Relaxed point defects in Li2AlGaSi4As8 (P-4)

Each is one defect in a periodic cell, named by the atoms that it adds and removes. Nearby atoms may have rearranged, and its site needn't be the most stable one. Unless it was free, the lattice is the bulk crystal's, which may come from another functional.

Al in place of one Si atom (Al9As64Ga8Li16Si31, charge -1), relaxed in r2SCAN:
128
Lattice="0 11.2694 -10.8764 11.2694 0 -10.8764 -11.2694 0 -10.8764" pbc="T T T"
Al 0.002 11.267 -32.607
Si -0.002 8.455 -29.905
As 1.328 9.893 -28.591
Si 0.002 5.642 -27.18
Ga 2.809 8.465 -27.209
Si -5.636 11.264 -27.18
As 1.391 7.002 -25.82
As -1.388 9.931 -25.793
As 4.249 9.941 -25.812
Si 2.778 5.658 -24.475
Li 5.631 8.453 -24.459
Si -8.414 11.249 -24.476
Li 0.015 2.826 -24.446
Li -0.002 8.448 -24.445
Li -5.63 8.451 -24.445
As 1.461 4.271 -23.166
As -1.501 7.057 -23.131
As 4.141 7.056 -23.145
As -4.136 9.849 -23.132
As 7.124 9.85 -23.144
As 1.495 9.853 -23.139
Si -2.812 2.821 -21.754
Al 2.817 2.82 -21.751
Al -0.001 5.63 -21.775
Si 2.821 8.447 -21.752
Si -8.456 8.46 -21.752
Si -2.818 8.454 -21.757
Al 5.634 11.267 -21.752
Al 5.632 5.639 -21.731
As -1.421 4.141 -20.366
As -4.215 7.126 -20.369
As 1.419 7.12 -20.371
As 7.058 7.139 -20.376
As -7.053 9.786 -20.373
As -1.42 9.779 -20.37
As 4.216 9.779 -20.366
As 9.846 9.767 -20.377
As 1.362 1.46 -20.346
As 4.272 4.177 -20.348
Li 2.805 0.01 -19.047
Si -5.634 2.817 -19.021
Si -0.023 2.777 -19.032
Si 5.656 2.861 -19.033
Li -2.819 5.629 -19.041
Li 2.831 5.622 -19.046
Si 0.003 8.45 -19.038
Si -5.639 8.458 -19.039
Si 5.636 8.452 -19.028
Li 8.453 11.263 -19.05
As -1.365 1.386 -17.688
As 4.318 1.403 -17.734
As 1.314 4.235 -17.733
As 6.998 4.25 -17.688
As -4.31 4.254 -17.698
As -6.964 7.029 -17.712
As -1.329 7.021 -17.714
As 4.306 7.012 -17.715
As 9.938 7.018 -17.712
As -4.308 9.887 -17.714
As 1.328 9.878 -17.711
As 6.966 9.887 -17.711
Si -0.008 0.003 -16.312
Si 5.633 0.018 -16.322
Ga -8.452 2.818 -16.295
Ga -2.829 2.81 -16.305
Ga 2.817 2.819 -16.346
Ga 8.463 2.827 -16.306
Si -5.65 5.638 -16.3
Si -0.001 5.621 -16.321
Si 5.644 5.635 -16.313
Ga 2.825 8.441 -16.333
Ga -2.818 8.454 -16.322
Ga 8.452 8.452 -16.318
As -4.256 1.337 -14.913
As 1.391 1.34 -14.932
As 7.03 1.335 -14.923
As -7.038 4.314 -14.902
As -1.396 4.302 -14.921
As 4.244 4.296 -14.932
As 9.891 4.298 -14.913
As -4.245 6.97 -14.923
As 1.385 6.965 -14.936
As 7.023 6.973 -14.917
As -1.39 9.937 -14.921
As 4.244 9.903 -14.943
Si -2.822 -0.001 -13.601
Si 2.814 0 -13.611
Si 8.453 0.005 -13.595
Li -5.646 2.806 -13.57
Li 0.001 2.816 -13.582
Li 5.635 2.815 -13.582
Si -2.821 5.634 -13.596
Si 2.819 5.637 -13.611
Si 8.456 5.637 -13.6
Li 0.005 8.449 -13.582
As -7.099 1.366 -12.29
As -1.494 1.42 -12.268
As 4.14 1.416 -12.268
As 9.783 1.416 -12.263
As -4.149 4.22 -12.264
As 1.493 4.219 -12.268
As 7.126 4.215 -12.268
As -1.491 7.056 -12.268
As 4.138 7.052 -12.263
As 1.493 9.849 -12.269
Al -5.636 0.007 -10.899
Al -0.003 0.001 -10.879
Si -2.824 2.817 -10.878
Si 2.817 2.819 -10.878
Al 0 5.638 -10.876
Al 5.637 5.635 -10.88
Si -2.817 8.454 -10.879
As -4.214 1.495 -9.49
As 1.416 1.495 -9.49
As 7.051 1.495 -9.494
As -1.416 4.142 -9.495
As 4.219 4.141 -9.492
As 1.42 7.125 -9.489
Li -2.814 0.004 -8.165
Li 2.818 -0.001 -8.161
Li -2.816 5.638 -8.174
Li 2.82 5.632 -8.161
Si -0.002 2.821 -8.145
As -1.326 1.382 -6.823
As 4.301 1.387 -6.825
As 1.333 4.249 -6.824
Si 0.015 0.001 -5.424
As 1.404 1.322 -4.026

Ga in place of one Si atom (Al8As64Ga9Li16Si31, charge -1), relaxed in r2SCAN:
128
Lattice="0 11.2694 -10.8764 11.2694 0 -10.8764 -11.2694 0 -10.8764" pbc="T T T"
Si -0.003 8.453 -29.904
As 1.326 9.89 -28.589
Si 0.002 5.641 -27.179
Si -5.635 11.264 -27.179
As 1.391 6.998 -25.817
As -1.387 9.93 -25.791
As 4.249 9.939 -25.809
Li 0.006 2.816 -24.456
Si -2.814 5.637 -24.475
Si 2.777 5.652 -24.472
Li 5.628 8.449 -24.453
Si -8.412 11.254 -24.473
Si -2.822 11.267 -24.475
Si 2.815 11.268 -24.485
Li -0.001 8.448 -24.444
Li -5.631 8.451 -24.445
As 1.449 4.258 -23.178
As 4.14 7.049 -23.14
As -1.499 7.056 -23.13
As -4.137 9.848 -23.131
As 7.124 9.848 -23.143
As 1.495 9.851 -23.137
Si -2.809 2.82 -21.753
Ga 2.817 2.819 -21.752
Al 0.005 5.629 -21.776
Si 2.822 8.445 -21.751
Si -8.457 8.461 -21.752
Si -2.818 8.453 -21.756
Al 5.635 11.267 -21.751
Al 0.003 0.002 -21.726
Al 5.632 5.633 -21.725
As -1.413 4.139 -20.368
As -4.214 7.125 -20.368
As 1.419 7.12 -20.37
As 7.059 7.137 -20.374
As -7.053 9.784 -20.372
As -1.421 9.779 -20.368
As 4.216 9.778 -20.366
As 9.847 9.766 -20.375
As 1.379 1.448 -20.332
As 4.257 4.188 -20.333
Si -5.633 2.816 -19.021
Si -0.016 2.775 -19.034
Si 5.649 2.862 -19.035
Li -2.815 5.625 -19.043
Li 2.822 5.631 -19.032
Si 0.002 8.448 -19.037
Si -5.637 8.458 -19.038
Si 5.638 8.452 -19.027
Li 8.454 11.264 -19.048
As -1.36 1.385 -17.689
As 4.318 1.402 -17.729
As 1.314 4.234 -17.728
As 6.993 4.25 -17.689
As -4.309 4.254 -17.698
As -6.963 7.028 -17.712
As -1.331 7.019 -17.712
As 4.308 7.014 -17.712
As 9.937 7.017 -17.711
As -4.306 9.887 -17.712
As 1.328 9.877 -17.712
As 6.968 9.887 -17.71
Si -0.008 0.002 -16.31
Si 5.634 0.016 -16.319
Ga -8.452 2.817 -16.296
Ga -2.827 2.81 -16.306
Ga 2.817 2.819 -16.341
Ga 8.461 2.827 -16.307
Si -5.649 5.639 -16.3
Si -0.001 5.621 -16.318
Si 5.643 5.635 -16.311
Ga 2.825 8.443 -16.33
Ga -8.46 8.462 -16.33
Ga -2.818 8.453 -16.321
Ga 8.452 8.451 -16.316
As -4.252 1.335 -14.914
As 1.391 1.339 -14.929
As 7.03 1.334 -14.92
As -7.039 4.314 -14.904
As -1.396 4.301 -14.919
As 4.244 4.297 -14.929
As 9.889 4.299 -14.913
As -4.245 6.971 -14.921
As 1.386 6.966 -14.933
As 7.023 6.973 -14.915
As -1.388 9.934 -14.92
As 4.245 9.906 -14.94
Li -5.636 2.815 -13.581
Li 0.001 2.815 -13.58
Li 5.636 2.815 -13.58
Si -2.822 5.634 -13.594
Si 2.819 5.637 -13.608
Li 0.009 8.451 -13.577
As -7.086 1.378 -12.302
As -1.495 1.42 -12.266
As 4.141 1.416 -12.266
As 9.783 1.415 -12.262
As -4.149 4.22 -12.262
As 1.493 4.219 -12.267
As 7.128 4.214 -12.266
As -1.49 7.056 -12.266
As 4.138 7.053 -12.261
As 1.494 9.856 -12.264
Al -5.641 0.007 -10.9
Al -0.003 0 -10.877
Si -2.826 2.816 -10.876
Si 2.817 2.818 -10.877
Al -0.001 5.637 -10.874
Al 5.637 5.635 -10.878
Si -2.817 8.453 -10.877
As -4.221 1.497 -9.492
As 1.416 1.494 -9.489
As 7.053 1.494 -9.493
As -1.417 4.141 -9.494
As 4.219 4.141 -9.491
As 1.42 7.125 -9.488
Li -8.454 0 -8.157
Li -2.817 0.006 -8.168
Li 2.818 -0.001 -8.16
Li -2.816 5.636 -8.172
Li 2.82 5.631 -8.16
Si -0.002 2.82 -8.144
As -1.327 1.381 -6.823
As 4.302 1.387 -6.825
As 1.333 4.248 -6.824
Si 0.014 -0.001 -5.424
As 1.405 1.321 -4.029
Si -2.815 0.003 -2.718

Li in place of one Ga atom (Al8As64Ga7Li17Si32, charge -2), relaxed in r2SCAN:
128
Lattice="0 11.2694 -10.8764 11.2694 0 -10.8764 -11.2694 0 -10.8764" pbc="T T T"
As 1.303 9.887 -28.582
Si -0.005 5.635 -27.184
Si -0.018 11.254 -27.135
As 1.392 6.97 -25.804
As -1.418 9.901 -25.79
As 4.259 9.931 -25.815
Si 2.809 5.63 -24.471
Li 5.622 8.443 -24.457
Si 2.757 11.24 -24.523
Si -2.824 11.266 -24.481
Li 0.003 2.815 -24.443
Li -0.007 8.438 -24.444
Li -5.629 8.46 -24.443
As 7.121 9.851 -23.155
As 1.49 4.214 -23.122
As -1.494 7.039 -23.123
As 4.141 7.038 -23.128
As 1.502 9.816 -23.125
As -4.147 9.865 -23.123
Al 0.006 11.261 -21.777
Al -0.001 0.023 -21.734
Si 2.814 2.818 -21.719
Al -0.007 5.624 -21.721
Al 5.629 5.614 -21.734
Si 2.806 8.426 -21.731
Si -8.448 8.48 -21.729
Si -2.82 8.452 -21.75
As -1.447 4.123 -20.379
As -4.229 7.126 -20.376
As 7.054 7.128 -20.369
As -1.407 9.775 -20.378
As 4.214 9.777 -20.381
As 9.845 9.775 -20.371
As 1.396 1.513 -20.333
As 4.235 4.121 -20.335
As 1.43 7.093 -20.324
As -7.066 9.809 -20.327
Li 2.826 0.045 -18.979
Si -0.021 2.864 -18.985
Li -2.822 5.637 -19.047
Li 2.807 5.582 -18.977
Si -0.003 8.449 -19.023
Si -5.636 8.453 -19.024
Si 5.627 8.456 -19.033
Li -2.812 11.261 -19.048
As -1.339 1.365 -17.701
As 4.332 1.405 -17.674
As -4.31 4.244 -17.711
As 1.297 4.227 -17.669
As 6.965 4.274 -17.703
As -6.974 7.013 -17.716
As -1.357 7.042 -17.708
As 4.323 7.018 -17.705
As 9.936 7.017 -17.718
As -4.284 9.863 -17.711
As 1.332 9.892 -17.716
As 6.959 9.889 -17.718
Si -0.002 5.631 -16.371
Si -5.637 0.001 -16.307
Ga -2.802 2.813 -16.32
Li 2.821 2.814 -16.278
Ga 8.429 2.825 -16.321
Si -5.638 5.635 -16.314
Si 5.645 5.652 -16.257
Ga 2.81 8.437 -16.327
Ga -8.45 8.47 -16.328
Ga -2.82 8.453 -16.323
Ga 8.449 8.454 -16.322
As 1.384 1.276 -14.966
As 4.244 4.36 -14.962
As -4.252 1.342 -14.92
As 7.011 1.322 -14.936
As -7.027 4.297 -14.92
As -1.38 4.311 -14.933
As 9.883 4.291 -14.92
As -4.249 6.966 -14.92
As 1.371 6.972 -14.941
As 7.051 7.002 -14.917
As -1.388 9.936 -14.919
As 4.24 9.932 -14.925
Si -8.448 0.004 -13.594
Li -5.639 2.816 -13.565
Li 0.048 2.795 -13.634
Li 5.584 2.835 -13.636
Si -2.818 5.624 -13.61
Si 8.454 5.636 -13.605
Si 2.87 5.666 -13.645
Li 0.011 8.457 -13.579
As -1.469 1.424 -12.3
As 4.11 1.396 -12.311
As 9.768 1.421 -12.26
As -4.141 4.216 -12.26
As 1.517 4.241 -12.311
As 7.096 4.211 -12.301
As -1.496 7.056 -12.277
As 1.487 9.868 -12.251
As -7.132 1.422 -12.245
As 4.126 7.09 -12.246
Al 5.609 0.006 -10.907
Si -2.796 2.808 -10.896
Si 2.813 2.817 -10.917
Si 8.423 2.828 -10.897
Al 0.019 5.631 -10.907
Al 5.623 5.644 -10.9
Si -2.823 8.454 -10.885
Al -5.631 0.012 -10.846
As -4.19 1.509 -9.5
As 1.421 1.494 -9.515
As 7.033 1.489 -9.512
As -1.402 4.145 -9.514
As 4.209 4.14 -9.518
As 1.415 7.126 -9.502
Li 2.818 0.004 -8.179
Li 8.443 0.007 -8.175
Si 0.003 2.813 -8.165
Si 5.626 2.821 -8.166
Li -2.811 5.624 -8.176
Li 2.815 5.627 -8.179
Si 0.001 8.448 -8.156
Si -5.618 2.771 -8.109
As -1.333 1.394 -6.834
As 4.302 1.388 -6.836
As 1.326 4.249 -6.837
Si -5.64 0.002 -5.495
Si -0.003 0.001 -5.438
Ga 2.815 2.819 -5.444
As 1.39 1.336 -4.046
Si -2.821 0.01 -2.734

Li in place of one Al atom (Al7As64Ga8Li17Si32, charge -2), relaxed in r2SCAN:
128
Lattice="0 11.2694 -10.8764 11.2694 0 -10.8764 -11.2694 0 -10.8764" pbc="T T T"
As 1.298 9.866 -28.635
As 1.386 6.969 -25.81
As -1.382 9.934 -25.821
As 4.228 9.93 -25.821
Li -5.628 8.443 -24.458
Li 0.004 8.456 -24.464
Li 5.632 8.466 -24.462
Si -2.812 11.266 -24.495
Li 0.001 2.775 -24.394
Si -8.435 11.221 -24.433
As 4.139 7.061 -23.154
As 1.514 4.22 -23.134
As -1.488 7.06 -23.147
As 7.127 9.834 -23.129
As -4.143 9.861 -23.143
As 1.493 9.858 -23.144
Al -0.005 5.621 -21.759
Si -2.818 8.454 -21.758
Si 2.816 8.454 -21.752
Al 5.651 11.264 -21.752
Li 0.003 0 -21.722
Si 2.824 2.832 -21.696
Al -5.635 5.636 -21.747
Si 8.443 8.439 -21.698
As 1.427 1.536 -20.4
As -1.431 4.139 -20.39
As 4.248 4.175 -20.366
As -4.21 7.13 -20.362
As 1.413 7.126 -20.371
As 7.024 7.094 -20.365
As 9.841 9.736 -20.403
As -7.057 9.763 -20.384
As -1.413 9.777 -20.37
As 4.212 9.782 -20.368
Si 0.058 2.843 -19.075
Li 8.492 11.259 -19.095
Si 5.639 2.822 -19.032
Li -2.799 5.636 -19.046
Li 2.827 5.643 -19.035
Si 5.631 8.446 -19.033
Si -5.636 8.462 -19.035
Si 0.006 8.457 -19.02
Li -2.81 11.267 -19.034
As -1.302 1.408 -17.757
As 4.277 1.383 -17.746
As 6.967 4.24 -17.694
As -4.306 4.256 -17.723
As 1.316 4.287 -17.697
As -6.967 7.018 -17.723
As -1.333 7.036 -17.695
As 4.301 7.032 -17.693
As 9.95 6.987 -17.697
As -4.312 9.892 -17.708
As 1.328 9.892 -17.692
As 6.989 9.89 -17.747
Ga -2.792 2.816 -16.353
Ga -8.48 8.458 -16.354
Si -0.002 0.001 -16.348
Si 5.608 0.013 -16.33
Ga 2.808 2.83 -16.346
Ga 8.445 2.806 -16.291
Si -5.636 5.637 -16.316
Si 5.634 5.635 -16.307
Si 11.257 5.609 -16.288
Si 0.01 5.663 -16.287
Ga 8.461 8.444 -16.346
Ga -2.815 8.48 -16.3
Ga 2.824 8.467 -16.291
Si 5.659 11.259 -16.329
As -4.227 1.34 -14.946
As 1.383 1.335 -14.947
As 6.997 1.319 -14.931
As -7.019 4.299 -14.922
As -1.385 4.301 -14.932
As 4.237 4.298 -14.93
As 9.891 4.265 -14.88
As -4.249 6.971 -14.923
As 1.382 7.004 -14.882
As 7.036 6.971 -14.933
As 4.275 9.949 -14.929
As -1.408 9.956 -14.884
Si 2.812 0.005 -13.619
Si 8.436 0.05 -13.556
Li -5.63 2.801 -13.586
Li -0.001 2.81 -13.588
Li 5.633 2.822 -13.58
Si -8.457 5.639 -13.608
Si -2.813 5.631 -13.608
Si 2.821 5.635 -13.598
Si 8.45 5.634 -13.598
Li 0.003 8.489 -13.519
As -7.129 1.439 -12.253
As -1.495 1.415 -12.268
As 4.141 1.411 -12.266
As -4.142 4.211 -12.278
As 1.486 4.212 -12.271
As 7.101 4.244 -12.263
As 4.167 7.028 -12.264
As -1.516 7.051 -12.258
As 9.753 1.41 -12.236
As 1.515 9.861 -12.238
Al -5.652 0.009 -10.876
Al 0 0.002 -10.878
Si -2.819 2.818 -10.876
Si 2.816 2.817 -10.882
Si 8.451 2.813 -10.941
Al -5.635 5.637 -10.889
Al 0.004 5.651 -10.883
Si 2.816 8.459 -10.941
As -4.21 1.487 -9.49
As 1.416 1.492 -9.492
As 7.058 1.507 -9.506
As -1.412 4.143 -9.497
As 4.211 4.139 -9.488
As 1.431 7.132 -9.513
Li -8.489 0.008 -8.22
Li 2.815 0 -8.158
Si 5.635 2.809 -8.159
Li -2.822 5.623 -8.16
Li 2.802 5.632 -8.172
Si -0.06 8.429 -8.201
Si -0.005 2.813 -8.143
As -1.329 1.38 -6.815
As 4.309 1.383 -6.83
As 1.331 4.238 -6.82
Si 0 0.001 -5.4
Ga 2.814 2.795 -5.424
As 1.41 1.313 -4.01
